Relaxed structures: Pm-3m ZrRh3(100) on C2/m Al2O3(100)

2 cells of ZrRh3(100) on 2 of Al2O3(100), with [01-1] along [001]; the film is strained by +4.7% and +1.1% in the plane and −2.8% along its normal. The learned potential PET-MAD placed the film on the substrate, for up to three pairs of terminations. DFT then relaxed up to 6 Å on each side of the interface, with the rest of the substrate held and the rest of the film rigid, and the same atoms of each slab alone.

The strained slab of Pm-3m ZrRh3(100) alone (18 Rh and 6 Zr atoms), relaxed in r2SCAN+rVV10:
24
Lattice="0 5.6097 0 -5.8057 0 0 0 0 22.4" pbc="T T F"
Rh -0.002 2.802 6.542
Rh -2.905 5.607 6.542
Zr -2.904 2.803 6.596
Zr -0.001 5.607 6.596
Rh -4.356 1.4 8.373
Rh -1.453 1.4 8.373
Rh -4.356 4.204 8.373
Rh -1.453 4.204 8.373
Zr -2.905 2.802 10.294
Rh -0.002 2.802 10.319
Rh -2.904 5.607 10.319
Zr -0.002 5.607 10.294
Rh -4.356 1.4 12.189
Rh -1.453 1.4 12.189
Rh -4.356 4.205 12.189
Rh -1.453 4.205 12.189
Zr 0 -0.001 14.092
Zr -2.903 2.804 14.092
Rh -0.001 2.801 14.12
Rh -2.904 5.606 14.12
Rh -4.35 1.398 15.858
Rh -1.454 1.397 15.86
Rh -4.357 4.202 15.86
Rh -1.448 4.203 15.858

The interface (32 Al, 48 O, 18 Rh and 6 Zr atoms), relaxed in r2SCAN+rVV10:
104
Lattice="0 5.6097 0 -5.8057 0 0 0 0 46.08" pbc="T T F"
O -4.354 1.139 6.757
O -1.451 1.139 6.757
O -4.355 4.311 6.782
O -1.452 4.311 6.782
Al -2.902 5.534 7.016
Al 0 5.534 7.016
Al -4.354 2.719 7.595
Al -1.451 2.719 7.595
O -5.805 2.703 8.611
O -2.902 2.703 8.611
O -5.805 5.559 8.834
O -2.902 5.559 8.834
Al -4.354 5.522 9.801
Al -1.451 5.522 9.801
Al -5.805 2.798 10.492
Al -2.902 2.798 10.492
O -4.354 3.965 10.585
O -1.451 3.965 10.585
O -4.353 1.454 10.69
O -1.451 1.454 10.69
O -2.903 2.636 12.438
O 0 2.636 12.438
O -2.903 0.106 12.566
O 0 0.106 12.566
Al -4.354 1.284 12.608
Al -1.451 1.284 12.608
Al -2.903 4.162 13.376
Al 0 4.162 13.376
O -4.354 4.113 14.358
O -1.451 4.113 14.358
O -4.354 1.406 14.467
O -1.451 1.406 14.467
Al -2.903 1.357 15.449
Al 0 1.357 15.449
Al -4.354 4.235 16.217
Al -1.451 4.235 16.217
O -2.903 5.413 16.259
O 0 5.413 16.259
O -2.903 2.883 16.387
O 0 2.883 16.387
O -4.354 4.061 18.14
O -1.451 4.061 18.14
O -4.354 1.531 18.268
O -1.451 1.531 18.268
Al -2.903 2.709 18.31
Al 0 2.709 18.31
Al -4.354 5.587 19.078
Al -1.451 5.587 19.078
O -2.903 5.538 20.06
O 0 5.538 20.06
O -2.903 2.831 20.169
O 0 2.831 20.169
Al -4.354 2.782 21.15
Al -1.451 2.782 21.15
Al -2.903 0.05 21.918
Al 0 0.05 21.918
O -4.354 1.228 21.96
O -1.451 1.228 21.96
O -4.354 4.308 22.088
O -1.451 4.308 22.088
O -2.902 5.485 23.849
O -0.001 5.485 23.849
O -2.902 2.957 23.965
O 0 2.957 23.965
Al -4.354 4.131 24.017
Al -1.451 4.131 24.017
Al -2.901 1.406 24.781
Al -0.002 1.406 24.781
O -4.354 1.374 25.755
O -1.451 1.375 25.761
O -4.354 4.236 25.884
O -1.451 4.235 25.886
Al -5.805 4.214 26.867
Al -2.903 4.214 26.867
Al -4.354 1.401 27.622
Al -1.451 1.403 27.639
O -5.804 0.162 27.713
O -2.904 0.162 27.714
O -5.801 2.643 27.683
O -2.907 2.642 27.683
Rh -2.906 2.766 29.982
Rh -0.019 2.764 29.981
Rh -2.921 5.558 29.989
Rh -0.003 5.559 29.989
Zr -4.364 1.366 31.804
Rh -1.461 1.363 31.795
Rh -4.363 4.17 31.825
Zr -1.46 4.165 31.834
Rh -2.911 2.761 33.724
Rh -0.011 2.761 33.724
Rh -2.911 5.572 33.723
Rh -0.012 5.572 33.723
Zr -4.367 1.361 35.605
Rh -1.46 1.359 35.626
Rh -4.362 4.164 35.626
Zr -1.464 4.166 35.605
Rh -2.911 2.763 37.544
Rh -0.01 2.762 37.543
Rh -2.913 5.567 37.543
Rh -0.008 5.568 37.544
Zr -4.363 1.361 39.313
Zr -1.46 4.166 39.313
Rh -1.459 1.358 39.386
Rh -4.361 4.163 39.386

The strained slab of Pm-3m ZrRh3(100) alone (18 Rh and 6 Zr atoms), relaxed in r2SCAN+rVV10:
24
Lattice="0 5.6097 0 -5.8057 0 0 0 0 22.4" pbc="T T F"
Rh -2.913 2.771 6.502
Rh -0.01 2.772 6.502
Rh -2.913 5.577 6.502
Rh -0.01 5.576 6.502
Zr -4.365 1.369 8.271
Rh -1.462 1.369 8.321
Rh -4.364 4.174 8.321
Zr -1.462 4.174 8.271
Rh -2.913 2.771 10.201
Rh -0.01 2.772 10.201
Rh -2.913 5.577 10.201
Rh -0.01 5.576 10.201
Zr -4.367 1.37 12.08
Rh -1.46 1.369 12.1
Rh -4.362 4.174 12.1
Zr -1.464 4.175 12.08
Rh -2.911 2.773 14.019
Rh -0.01 2.772 14.018
Rh -2.913 5.577 14.018
Rh -0.008 5.578 14.019
Zr -4.363 1.371 15.787
Zr -1.46 4.176 15.787
Rh -1.459 1.368 15.861
Rh -4.362 4.173 15.861
